Relaxed structures from a DFT study of a neutral Ge atom on Si's site in clean Si(001)-2×1

They can include metastable forms and reference structures, such as a clean host or a free molecule. Learned potentials proposed many of the starting structures, and made any amorphous part.

A slab (GeH32Si223), relaxed in r2SCAN+rVV10 with the first 64 atoms held:
256
Lattice="15.3748 0 0 0 15.3748 0 0 0 32.5" pbc="T T F"
H 1.133 1.922 6
H 2.711 1.922 6
H 4.977 1.922 6
H 6.554 1.922 6
H 8.82 1.922 6
H 10.398 1.922 6
H 12.664 1.922 6
H 14.242 1.922 6
H 1.133 5.766 6
H 2.711 5.766 6
H 4.977 5.766 6
H 6.554 5.766 6
H 8.82 5.766 6
H 10.398 5.766 6
H 12.664 5.766 6
H 14.242 5.766 6
H 1.133 9.609 6
H 2.711 9.609 6
H 4.977 9.609 6
H 6.554 9.609 6
H 8.82 9.609 6
H 10.398 9.609 6
H 12.664 9.609 6
H 14.242 9.609 6
H 1.133 13.453 6
H 2.711 13.453 6
H 4.977 13.453 6
H 6.554 13.453 6
H 8.82 13.453 6
H 10.398 13.453 6
H 12.664 13.453 6
H 14.242 13.453 6
Si 0 1.922 6.968
Si 3.844 1.922 6.968
Si 7.687 1.922 6.968
Si 11.531 1.922 6.968
Si 0 5.766 6.968
Si 3.844 5.766 6.968
Si 7.687 5.766 6.968
Si 11.531 5.766 6.968
Si 0 9.609 6.968
Si 3.844 9.609 6.968
Si 7.687 9.609 6.968
Si 11.531 9.609 6.968
Si 0 13.453 6.968
Si 3.844 13.453 6.968
Si 7.687 13.453 6.968
Si 11.531 13.453 6.968
Si 0 0 8.327
Si 3.844 0 8.327
Si 7.687 0 8.327
Si 11.531 0 8.327
Si 0 3.844 8.327
Si 3.844 3.844 8.327
Si 7.687 3.844 8.327
Si 11.531 3.844 8.327
Si 0 7.687 8.327
Si 3.844 7.687 8.327
Si 7.687 7.687 8.327
Si 11.531 7.687 8.327
Si 0 11.531 8.327
Si 3.844 11.531 8.327
Si 7.687 11.531 8.327
Si 11.531 11.531 8.327
Si 1.922 0 9.681
Si 5.765 0 9.689
Si 9.609 0 9.681
Si 13.453 0 9.689
Si 1.922 3.844 9.681
Si 5.764 3.841 9.686
Si 9.611 3.841 9.679
Si 13.453 3.844 9.689
Si 1.922 7.687 9.681
Si 5.766 7.687 9.689
Si 9.609 7.687 9.681
Si 13.453 7.688 9.689
Si 1.922 11.531 9.681
Si 5.764 11.534 9.686
Si 9.611 11.534 9.679
Si 13.453 11.531 9.689
Si 1.922 1.922 11.036
Si 9.609 1.921 11.037
Si 1.922 5.766 11.037
Si 5.762 5.762 11.046
Si 9.613 5.762 11.032
Si 1.922 9.609 11.037
Si 5.762 9.613 11.046
Si 9.613 9.613 11.032
Si 1.922 13.453 11.037
Si 9.609 13.454 11.037
Si 5.765 1.921 11.051
Si 13.453 1.922 11.051
Si 13.453 5.766 11.051
Si 13.453 9.609 11.051
Si 5.765 13.454 11.051
Si 13.453 13.453 11.05
Si 0.008 1.922 12.403
Si 3.835 1.922 12.403
Si 7.696 1.918 12.403
Si 11.523 1.922 12.403
Si 7.696 5.739 12.385
Si 0.008 5.765 12.403
Si 3.835 5.766 12.404
Si 11.523 5.766 12.404
Si 0.008 9.609 12.403
Si 3.835 9.61 12.404
Si 7.696 9.636 12.385
Si 11.523 9.61 12.404
Si 0.008 13.452 12.403
Si 3.835 13.454 12.403
Si 7.696 13.456 12.403
Si 11.523 13.454 12.403
Si 0.017 0 13.762
Si 3.835 0 13.763
Si 7.704 0 13.763
Si 11.523 0 13.763
Si 0.009 3.843 13.763
Si 3.826 3.844 13.762
Si 7.696 3.837 13.763
Si 11.515 3.844 13.762
Si 0.017 7.687 13.762
Si 3.828 7.688 13.764
Ge 7.705 7.687 13.764
Si 11.529 7.688 13.764
Si 0.009 11.531 13.763
Si 3.826 11.532 13.762
Si 7.696 11.538 13.763
Si 11.515 11.532 13.762
Si 1.926 0 15.149
Si 5.771 0 15.095
Si 9.614 0 15.149
Si 13.459 0 15.095
Si 1.917 3.844 15.149
Si 5.759 3.844 15.095
Si 9.606 3.844 15.149
Si 13.448 3.844 15.095
Si 5.744 7.688 15.115
Si 13.463 7.687 15.096
Si 1.917 11.531 15.149
Si 5.759 11.531 15.095
Si 9.606 11.531 15.149
Si 13.447 11.531 15.095
Si 1.923 7.687 15.15
Si 9.642 7.687 15.17
Si 5.765 1.922 16.443
Si 13.453 1.922 16.443
Si 5.76 5.762 16.45
Si 13.454 5.765 16.444
Si 5.761 9.613 16.45
Si 13.453 9.61 16.444
Si 5.765 13.453 16.443
Si 13.453 13.453 16.443
Si 1.922 1.922 16.52
Si 9.61 1.922 16.52
Si 1.922 5.765 16.521
Si 9.614 5.761 16.526
Si 1.922 9.61 16.521
Si 9.614 9.613 16.527
Si 1.922 13.453 16.52
Si 9.609 13.453 16.52
Si 3.883 1.921 17.841
Si 7.648 1.923 17.84
Si 11.572 1.921 17.841
Si 15.335 1.923 17.841
Si 3.88 5.763 17.847
Si 7.647 5.766 17.841
Si 11.575 5.762 17.846
Si 15.335 5.764 17.842
Si 3.88 9.611 17.847
Si 7.647 9.61 17.842
Si 11.574 9.612 17.846
Si 15.335 9.611 17.842
Si 3.883 13.453 17.841
Si 7.648 13.452 17.841
Si 11.571 13.453 17.841
Si 15.335 13.453 17.841
Si 3.877 0 19.202
Si 7.602 0 19.198
Si 11.565 0 19.202
Si 15.29 0 19.199
Si 3.927 3.841 19.202
Si 7.654 3.844 19.201
Si 11.618 3.841 19.203
Si 15.342 3.843 19.204
Si 3.876 7.687 19.204
Si 7.602 7.687 19.199
Si 11.565 7.687 19.202
Si 15.291 7.688 19.199
Si 3.927 11.533 19.202
Si 7.654 11.531 19.202
Si 11.617 11.533 19.202
Si 15.342 11.532 19.202
Si 1.889 0 20.437
Si 9.576 0 20.436
Si 1.954 3.842 20.44
Si 9.641 3.843 20.436
Si 1.889 7.688 20.438
Si 9.577 7.686 20.435
Si 1.953 11.534 20.438
Si 9.642 11.531 20.438
Si 5.736 -0.001 20.676
Si 13.423 0.001 20.677
Si 5.796 3.844 20.676
Si 13.485 3.842 20.68
Si 5.735 7.688 20.677
Si 13.423 7.686 20.677
Si 5.796 11.531 20.677
Si 13.485 11.534 20.679
Si 1.922 1.92 21.772
Si 9.609 1.921 21.77
Si 1.922 5.766 21.771
Si 9.61 5.765 21.769
Si 1.92 9.611 21.77
Si 9.611 9.607 21.769
Si 1.921 13.454 21.772
Si 9.61 13.453 21.77
Si 5.767 1.922 22.078
Si 13.454 1.92 22.083
Si 5.767 5.765 22.079
Si 13.452 5.766 22.081
Si 5.766 9.609 22.081
Si 13.454 9.609 22.079
Si 5.765 13.453 22.08
Si 13.455 13.454 22.081
Si 0.113 1.812 23.32
Si 7.799 1.814 23.317
Si 3.734 2.027 23.317
Si 11.419 2.029 23.317
Si 3.734 5.66 23.317
Si 11.418 5.659 23.317
Si 0.111 5.87 23.319
Si 7.8 5.873 23.316
Si 0.112 9.504 23.319
Si 7.8 9.501 23.316
Si 3.732 9.718 23.316
Si 11.419 9.715 23.318
Si 3.732 13.345 23.317
Si 11.42 13.349 23.318
Si 0.113 13.561 23.321
Si 7.799 13.56 23.317
Si 2.85 7.688 24.05
Si 8.682 11.531 24.05
Si 2.852 -0.001 24.057
Si 10.536 0.001 24.056
Si 0.996 3.842 24.052
Si 8.681 3.844 24.055
Si 10.536 7.688 24.059
Si 0.995 11.531 24.059
Si 0.631 -0.001 24.78
Si 8.314 0 24.775
Si 3.217 3.843 24.773
Si 10.902 3.844 24.775
Si 0.63 7.687 24.773
Si 8.313 7.687 24.777
Si 3.218 11.531 24.777
Si 10.902 11.532 24.772
